Relaxed structures: Fm-3m Ca(100) on Fm-3m VN(100)

5 cells of Ca(100) on 9 of VN(100), with [031] along [011]; the film is strained by −1.0% and −1.0% in the plane and +1.2% along its normal. The learned potential PET-MAD placed the film on the substrate, for up to three pairs of terminations. DFT then relaxed up to 6 Å on each side of the interface, with the rest of the substrate held and the rest of the film rigid, and the same atoms of each slab alone.

The strained slab of Fm-3m Ca(100) alone (Ca25), relaxed in r2SCAN+rVV10:
25
Lattice="8.6962 0 0 0 8.6962 0 0 0 25.6" pbc="T T F"
Ca 0.328 0.617 7.285
Ca 3.807 2.356 7.285
Ca 7.285 4.095 7.285
Ca 2.067 5.835 7.285
Ca 5.546 7.574 7.285
Ca 6.413 1.492 10.005
Ca 1.196 3.231 10.005
Ca 4.674 4.97 10.005
Ca 8.152 6.709 10.005
Ca 2.935 8.448 10.005
Ca 0.326 0.626 12.799
Ca 3.804 2.365 12.799
Ca 7.283 4.104 12.799
Ca 2.065 5.844 12.799
Ca 5.544 7.583 12.799
Ca 6.413 1.492 15.595
Ca 1.195 3.231 15.595
Ca 4.674 4.97 15.595
Ca 8.152 6.71 15.595
Ca 2.935 8.449 15.595
Ca 0.328 0.617 18.315
Ca 3.807 2.356 18.315
Ca 7.285 4.096 18.315
Ca 2.067 5.835 18.315
Ca 5.546 7.574 18.315
